Relaxed point defects in HgAl4P4Se (R3m)

Each is one defect in a periodic cell, named by the atoms that it adds and removes. Nearby atoms may have rearranged, and its site needn't be the most stable one. Unless it was free, the lattice is the bulk crystal's, which may come from another functional.

Al in place of one Se atom (Al29Hg7P28Se6, charge +3), relaxed in r2SCAN+rVV10:
70
Lattice="-7.823 -6.7749 0 1.9558 -10.1624 0 0 -2.2583 16.3913" pbc="T T T"
Hg -2.252 -3.324 0.036
Hg -3.874 -13.555 0.068
Hg -5.533 -10.213 0.072
Hg -1.749 -10.027 0.069
Hg 0.311 -7.027 0.065
Hg -4.037 -6.881 0.082
Hg -7.571 -6.744 0.133
P -1.974 -3.4 2.444
P -5.869 -16.972 2.52
P -3.944 -13.549 2.487
P -5.874 -10.19 2.47
P -1.96 -10.165 2.469
P -3.906 -6.776 2.488
P 0.028 -6.78 2.463
Al -5.866 -14.703 3.25
Al -3.909 -11.295 3.223
Al -0.022 -11.318 3.218
Al -5.85 -7.919 3.232
Al -1.943 -7.916 3.203
Al -3.916 -4.515 3.214
Al -0.017 -4.523 3.185
P -0.004 -4.512 5.545
P -5.867 -14.685 5.593
P -3.911 -11.289 5.574
P -0.009 -11.294 5.574
P -5.864 -7.914 5.582
P -1.948 -7.896 5.561
P -3.916 -4.519 5.573
Al -3.905 -15.816 6.335
Al -5.869 -12.418 6.317
Al -1.958 -12.427 6.332
Al -3.899 -9.032 6.324
Al -0.001 -9.037 6.331
Al -1.947 -5.644 6.321
Al -0.004 -2.26 6.323
P -3.913 -15.807 8.702
P -5.875 -12.408 8.693
P -1.971 -12.421 8.699
P -3.915 -9.027 8.692
P -0.014 -9.038 8.704
P -1.964 -5.637 8.701
P -0.016 -2.25 8.694
Al -5.868 -16.928 9.425
Al -3.925 -13.553 9.43
Al -1.97 -10.167 9.432
Al -5.877 -10.148 9.42
Al -3.912 -6.777 9.433
Al 0.005 -6.779 9.387
Al -1.966 -3.38 9.432
P -5.893 -16.935 11.828
P -3.933 -13.539 11.83
P -1.989 -10.167 11.818
P -5.893 -10.146 11.806
P -3.943 -6.763 11.823
P -0.047 -6.755 11.842
P -2 -3.373 11.822
Al -5.851 -14.694 12.497
Al -3.95 -11.281 12.522
Al -0.029 -11.279 12.524
Al -5.885 -7.902 12.526
Al -2.024 -7.926 12.532
Al -0.032 -4.455 12.52
Al -1.979 -14.682 12.551
Al 0.439 -7.036 14.515
Se 0.205 -11.365 14.931
Se -3.836 -11.294 14.935
Se -1.798 -7.956 14.95
Se -5.816 -7.834 14.944
Se 0.017 -4.655 14.939
Se -2.102 -14.559 14.952

Al in place of one Se atom (Al29Hg7P28Se6, charge -1), loosely relaxed in r2SCAN+rVV10:
70
Lattice="-7.823 -6.7749 0 1.9558 -10.1624 0 0 -2.2583 16.3913" pbc="T T T"
Hg -2.054 -10.033 0.017
Hg -3.887 -7.168 0.051
Hg 0.842 -7.064 0.18
Hg -6.312 -10.815 0.537
P -3.832 -13.513 2.342
P -5.772 -16.914 2.409
P -1.882 -3.379 2.414
P -1.898 -10.146 2.457
P -3.83 -6.743 2.461
P 0.063 -6.774 2.551
P -5.747 -10.122 2.801
Al 0.084 -11.275 3.113
Al -3.888 -4.444 3.144
Al -5.736 -14.628 3.203
Al -3.8 -11.355 3.246
Al -1.89 -7.901 3.212
Al -5.787 -7.839 3.247
Al 0.064 -4.51 3.268
P 0.024 -11.287 5.506
P -3.899 -4.501 5.528
P -5.832 -14.676 5.577
P -3.861 -11.285 5.603
P -1.942 -7.898 5.576
P -5.84 -7.848 5.617
P -0.012 -4.502 5.625
Al -5.837 -12.408 6.31
Al -1.92 -12.417 6.321
Al -3.889 -9.024 6.337
Al 0.026 -9.042 6.298
Al -1.973 -5.633 6.307
Al 0.02 -2.225 6.327
Al -3.882 -15.767 6.371
P -2.016 -5.606 8.649
P -3.926 -15.781 8.736
P -5.884 -12.401 8.667
P -1.981 -12.394 8.68
P -3.923 -9.003 8.703
P -0.021 -9.042 8.668
P -0.022 -2.212 8.697
Al -0.056 -6.754 9.317
Al -5.881 -10.143 9.424
Al -1.99 -3.353 9.419
Al -5.885 -16.9 9.509
Al -3.931 -13.523 9.47
Al -1.978 -10.151 9.474
Al -3.922 -6.75 9.481
P -0.102 -6.728 11.626
P -3.975 -13.521 11.83
P -0.104 -13.489 11.764
P -5.903 -10.146 11.775
P -3.954 -6.746 11.848
P -5.912 -16.872 11.892
P -2.004 -10.151 11.856
Al -0.099 -4.473 12.383
Al -1.974 -7.87 12.544
Al -5.989 -14.56 12.607
Al -2.017 -14.647 12.59
Al -3.964 -11.279 12.629
Al -0.032 -11.267 12.613
Al -5.906 -7.913 12.57
Al 0.698 -6.955 14.724
Se -0.124 -4.59 14.724
Se -1.6 -8.035 14.926
Se -5.586 -7.948 14.912
Se -2.093 -14.643 14.993
Se -4.232 -11.572 15
Se 0.051 -11.428 14.991
Hg -4.41 -15.592 15.961
Hg -7.509 -9.058 16.337
Hg -2.158 -5.751 16.355

Al in place of one Se atom (Al29Hg7P28Se6, charge -3), loosely relaxed in r2SCAN+rVV10:
70
Lattice="-7.823 -6.7749 0 1.9558 -10.1624 0 0 -2.2583 16.3913" pbc="T T T"
Hg -4.209 -13.215 0.207
Hg -5.941 -10.633 0.263
Hg 0.343 -6.524 0.272
P -5.864 -16.894 2.361
P -1.97 -10.167 2.37
P -3.915 -6.769 2.382
P -1.917 -3.39 2.399
P -3.861 -13.556 2.651
P -5.857 -10.106 2.697
P -0.043 -6.778 2.711
Al 0.014 -11.276 3.086
Al -5.855 -14.674 3.235
Al -2 -7.939 3.191
Al -5.872 -7.838 3.193
Al -3.853 -4.528 3.177
Al -3.886 -11.281 3.256
Al 0.008 -4.499 3.284
P 0.01 -11.292 5.485
P -5.866 -14.704 5.601
P -3.884 -11.292 5.618
P -5.873 -7.866 5.575
P -2.004 -7.938 5.57
P -3.871 -4.54 5.56
P -0.014 -4.518 5.635
Al -3.887 -15.794 6.344
Al -5.855 -12.433 6.32
Al -1.917 -12.436 6.295
Al -0.016 -9.05 6.297
Al -1.949 -5.681 6.339
Al 0.002 -2.247 6.302
Al -3.941 -9.04 6.352
P -3.907 -15.806 8.695
P -5.868 -12.435 8.684
P -1.938 -12.424 8.654
P -3.931 -9.034 8.707
P -0.016 -9.045 8.662
P -1.97 -5.661 8.685
P -0.003 -2.26 8.655
Al -5.87 -16.952 9.424
Al -3.883 -13.546 9.439
Al -5.879 -10.175 9.447
Al -1.96 -10.172 9.445
Al -0.016 -6.783 9.441
Al -1.948 -3.395 9.432
Al -3.915 -6.776 9.474
P -5.874 -16.96 11.753
P -3.891 -13.541 11.776
P -5.879 -10.177 11.793
P -1.952 -10.16 11.793
P -3.928 -6.769 11.816
P -0.033 -6.77 11.782
P -1.963 -3.395 11.773
Al -5.87 -14.685 12.499
Al -1.936 -14.674 12.596
Al -3.902 -11.286 12.569
Al 0.001 -11.316 12.55
Al -5.876 -7.927 12.569
Al -1.98 -7.905 12.593
Al -0.018 -4.514 12.583
Se -1.882 -14.733 14.943
Se -4.066 -11.407 14.911
Se -0.04 -11.131 14.887
Se -1.945 -8.043 14.936
Se -5.846 -7.745 14.905
Se 0.113 -4.495 14.93
Al -5.895 -14.736 14.97
Hg 1.927 -12.334 16.241
Hg -1.954 -12.417 16.251
Hg -4.015 -9.127 16.281
Hg -1.838 -5.751 16.296

Al in place of one Se atom (Al29Hg7P28Se6, charge +2, atomic moments summing to 0.4 μB), relaxed in r2SCAN+rVV10:
70
Lattice="-7.823 -6.7749 0 1.9558 -10.1624 0 0 -2.2583 16.3913" pbc="T T T"
Hg -2.161 -3.392 0.004
Hg -3.777 -13.506 0.057
Hg -5.681 -10.794 0.076
Hg -1.74 -9.875 0.061
Hg -4.074 -7.074 0.077
Hg -7.656 -6.687 0.078
Hg 0.735 -6.566 0.102
P -1.928 -3.426 2.433
P -5.843 -16.981 2.491
P -3.92 -13.567 2.493
P -5.838 -10.188 2.483
P -1.944 -10.186 2.461
P -3.886 -6.792 2.473
P 0.041 -6.816 2.483
Al -3.899 -11.303 3.23
Al 0.008 -11.332 3.183
Al -5.832 -7.933 3.215
Al -1.925 -7.938 3.196
Al 0.037 -4.557 3.213
Al -3.885 -4.526 3.185
Al -5.859 -14.721 3.253
P -5.865 -14.693 5.604
P -3.902 -11.292 5.586
P -0.003 -11.303 5.552
P -5.866 -7.914 5.578
P -1.958 -7.899 5.563
P -3.919 -4.518 5.553
P -0.009 -4.515 5.571
Al -3.904 -15.819 6.331
Al -5.867 -12.419 6.319
Al -1.95 -12.428 6.325
Al -3.904 -9.034 6.334
Al -0.01 -9.048 6.319
Al -1.962 -5.642 6.313
Al -0.004 -2.262 6.325
P -3.935 -15.802 8.699
P -5.889 -12.406 8.691
P -1.979 -12.414 8.693
P -3.927 -9.021 8.705
P -0.034 -9.039 8.694
P -1.996 -5.618 8.687
P -0.027 -2.25 8.697
Al -5.888 -16.931 9.431
Al -3.932 -13.544 9.429
Al -5.886 -10.145 9.435
Al -3.934 -6.764 9.44
Al -0.032 -6.767 9.352
Al -1.985 -10.168 9.457
Al -1.982 -3.364 9.455
P -5.916 -16.928 11.823
P -3.952 -13.522 11.818
P -0.075 -13.503 11.845
P -2.014 -10.17 11.846
P -5.908 -10.132 11.817
P -3.975 -6.743 11.82
P -0.11 -6.727 11.763
Al -5.912 -14.657 12.405
Al -2.057 -7.91 12.525
Al -0.063 -4.445 12.512
Al -2.006 -14.668 12.578
Al -3.976 -11.279 12.59
Al -0.039 -11.254 12.606
Al -5.908 -7.883 12.557
Al 0.418 -7.042 14.452
Se -1.793 -7.994 14.92
Se 0.058 -4.666 14.904
Se -2.006 -14.498 14.976
Se -4.003 -11.482 15.003
Se 0.192 -11.107 15.017
Se -5.768 -7.828 14.964

Al in place of one Hg atom (Al29Hg6P28Se7, charge +1), relaxed in r2SCAN+rVV10:
70
Lattice="-7.823 -6.7749 0 1.9558 -10.1624 0 0 -2.2583 16.3913" pbc="T T T"
Hg -3.957 -13.494 0.048
Hg -5.776 -10.18 0.04
Hg -2.024 -10.226 0.048
Hg -0.013 -6.724 0.049
Hg -3.84 -6.781 0.059
Hg -2.022 -3.402 0.055
P -5.87 -16.939 2.096
P -3.915 -13.55 2.471
P -5.871 -10.168 2.464
P -1.963 -10.164 2.47
P -3.918 -6.767 2.476
P -0.009 -6.785 2.47
P -1.951 -3.386 2.474
Al -5.867 -14.732 3.111
Al 0.042 -11.265 3.113
Al -5.908 -7.886 3.11
Al -3.913 -11.294 3.215
Al -1.964 -7.908 3.21
Al -3.907 -4.51 3.209
Al 0.003 -4.528 3.203
P -5.873 -14.707 5.501
P 0.023 -11.272 5.503
P -5.893 -7.891 5.501
P -3.916 -11.292 5.574
P -1.962 -7.905 5.575
P -3.914 -4.512 5.574
P -0.003 -4.52 5.57
Al -3.918 -15.813 6.314
Al -5.867 -12.446 6.303
Al -1.932 -12.407 6.303
Al -3.93 -9.026 6.31
Al 0.006 -9.035 6.325
Al -1.957 -5.648 6.34
Al 0.002 -2.254 6.312
P -3.918 -15.812 8.69
P -5.872 -12.43 8.682
P -1.944 -12.412 8.682
P -3.92 -9.033 8.693
P 0.003 -9.028 8.704
P -1.966 -5.649 8.716
P -0.002 -2.256 8.688
Al -3.903 -13.549 9.435
Al -5.868 -10.171 9.447
Al -5.865 -16.942 9.462
Al -1.948 -10.162 9.461
Al -3.923 -6.784 9.471
Al 0.002 -6.769 9.472
Al -1.95 -3.386 9.459
P -3.907 -13.55 11.817
P -5.868 -10.17 11.839
P -1.956 -3.389 11.848
P -5.868 -16.94 11.851
P -1.936 -10.17 11.855
P -3.934 -6.794 11.862
P -0.002 -6.755 11.862
Al -5.859 -14.672 12.573
Al -1.96 -14.689 12.575
Al -3.898 -11.299 12.573
Al 0.023 -11.307 12.611
Al -5.888 -7.926 12.609
Al -1.953 -7.907 12.579
Al 0.004 -4.496 12.612
Se -5.893 -14.659 14.962
Se -1.983 -14.707 14.963
Se -3.88 -11.26 14.963
Se -1.951 -7.886 14.969
Se 0.063 -11.345 15.064
Se -5.947 -7.956 15.062
Se 0.003 -4.434 15.064
Al -0.002 -2.263 16.035

P in place of one Se atom (Al64Hg16P65Se15, charge -1), relaxed in r2SCAN+rVV10:
160
Lattice="-15.646 0 0 -7.823 -13.5498 0 -7.823 4.5166 16.3913" pbc="T T T"
Hg -19.549 -13.54 0.014
Hg -11.761 -13.536 0.015
Hg -21.487 -10.157 0.014
Hg -9.803 -10.161 0.015
Hg -17.379 -10.035 -0.001
Hg -13.922 -10.035 0.001
Hg -15.65 -7.036 -0.001
Hg -7.824 -6.78 0.004
Hg -17.601 -3.408 0.015
Hg -13.701 -3.419 0.014
Hg -9.783 -3.393 0.003
Hg -5.871 -3.388 0.003
Hg -15.653 -0.002 0.019
P -17.612 -10.168 2.437
P -13.682 -10.169 2.438
P -19.551 -6.779 2.43
P -15.647 -6.766 2.438
P -11.744 -6.78 2.431
P -7.823 -6.775 2.443
P -9.779 -3.389 2.443
P -5.869 -3.389 2.443
P -7.825 0.009 2.431
P -21.515 -10.161 2.45
P -9.778 -10.16 2.451
P -17.604 -3.388 2.451
P -13.688 -3.388 2.451
P -15.648 -0.001 2.454
P -11.735 -0.004 2.451
P -3.914 -0.004 2.452
Al -23.47 -11.289 3.183
Al -19.556 -11.291 3.179
Al -15.647 -11.28 3.181
Al -11.737 -11.291 3.179
Al -21.507 -7.899 3.177
Al -17.593 -7.91 3.18
Al -13.701 -7.911 3.181
Al -9.785 -7.897 3.177
Al -19.56 -4.524 3.177
Al -15.646 -4.521 3.179
Al -11.733 -4.525 3.177
Al -7.823 -4.517 3.182
Al -17.605 -1.131 3.183
Al -13.689 -1.13 3.183
Al -9.771 -1.127 3.177
Al -5.877 -1.127 3.177
P -23.47 -11.285 5.558
P -19.558 -11.292 5.556
P -15.647 -11.292 5.558
P -11.735 -11.291 5.556
P -21.512 -7.901 5.554
P -17.605 -7.903 5.557
P -13.69 -7.903 5.557
P -9.782 -7.9 5.554
P -19.56 -4.519 5.554
P -15.647 -4.516 5.556
P -11.734 -4.519 5.554
P -7.823 -4.517 5.559
P -17.608 -1.131 5.558
P -13.688 -1.131 5.558
P -9.776 -1.128 5.554
P -5.873 -1.128 5.555
Al -23.47 -9.025 6.325
Al -19.557 -9.032 6.324
Al -15.647 -9.032 6.32
Al -11.736 -9.032 6.324
Al -21.514 -5.645 6.332
Al -17.602 -5.646 6.324
Al -13.691 -5.646 6.324
Al -9.778 -5.644 6.332
Al -19.565 -2.26 6.325
Al -15.647 -2.258 6.321
Al -11.729 -2.261 6.325
Al -7.824 -2.259 6.332
Al -17.602 1.13 6.321
Al -13.691 1.13 6.321
Al -9.778 1.13 6.325
Al -5.868 1.131 6.325
P -23.469 -9.031 8.695
P -19.558 -9.035 8.693
P -15.646 -9.033 8.689
P -11.735 -9.034 8.693
P -21.513 -5.646 8.703
P -17.6 -5.645 8.693
P -13.691 -5.646 8.693
P -9.778 -5.646 8.702
P -19.559 -2.259 8.695
P -15.645 -2.258 8.688
P -11.733 -2.26 8.694
P -7.823 -2.259 8.702
P -17.6 1.129 8.688
P -13.691 1.128 8.687
P -9.779 1.13 8.693
P -5.866 1.13 8.694
Al -25.424 -10.163 9.46
Al -21.514 -10.164 9.461
Al -17.6 -10.162 9.462
Al -13.691 -10.161 9.463
Al -23.468 -6.774 9.48
Al -19.555 -6.776 9.465
Al -15.646 -6.776 9.463
Al -11.735 -6.775 9.465
Al -21.513 -3.388 9.48
Al -17.6 -3.386 9.461
Al -13.69 -3.387 9.461
Al -9.778 -3.388 9.479
Al -19.555 0.001 9.46
Al -15.645 0 9.46
Al -11.735 0 9.461
Al -7.822 0.001 9.466
P -25.423 -10.165 11.828
P -21.511 -10.165 11.829
P -17.6 -10.162 11.831
P -13.689 -10.162 11.832
P -23.468 -6.772 11.849
P -19.556 -6.775 11.832
P -15.644 -6.774 11.832
P -11.734 -6.774 11.831
P -21.515 -3.388 11.849
P -17.598 -3.386 11.828
P -13.691 -3.385 11.828
P -9.774 -3.389 11.848
P -19.553 0.003 11.827
P -15.645 0.001 11.829
P -11.735 0.001 11.828
P -7.822 0.002 11.833
Al -25.424 -7.91 12.598
Al -21.511 -7.91 12.599
Al -17.601 -7.902 12.59
Al -13.687 -7.902 12.591
Al -19.55 -4.513 12.598
Al -15.644 -4.514 12.592
Al -11.738 -4.513 12.598
Al -21.505 -1.124 12.598
Al -17.598 -1.128 12.59
Al -13.69 -1.127 12.59
Al -9.782 -1.126 12.599
Al -19.554 2.259 12.592
Al -15.644 2.258 12.59
Al -11.733 2.258 12.591
Al -7.821 2.258 12.592
Al -23.467 -4.516 12.663
Se -29.345 -7.907 14.968
Se -25.461 -7.869 14.966
Se -21.489 -7.868 14.968
Se -17.599 -7.909 14.967
Se -27.363 -4.555 14.966
Se -19.573 -4.565 14.966
P -23.471 -4.516 14.982
Se -15.645 -4.53 14.97
Se -25.377 -1.116 14.968
Se -21.554 -1.123 14.966
Se -17.614 -1.138 14.967
Se -13.677 -1.136 14.967
Se -23.468 2.266 14.968
Se -19.568 2.262 14.969
Se -15.648 2.276 14.968
Se -11.725 2.265 14.968
Hg -23.48 -8.974 16.375
Hg -27.328 -2.286 16.375
Hg -19.611 -2.299 16.376
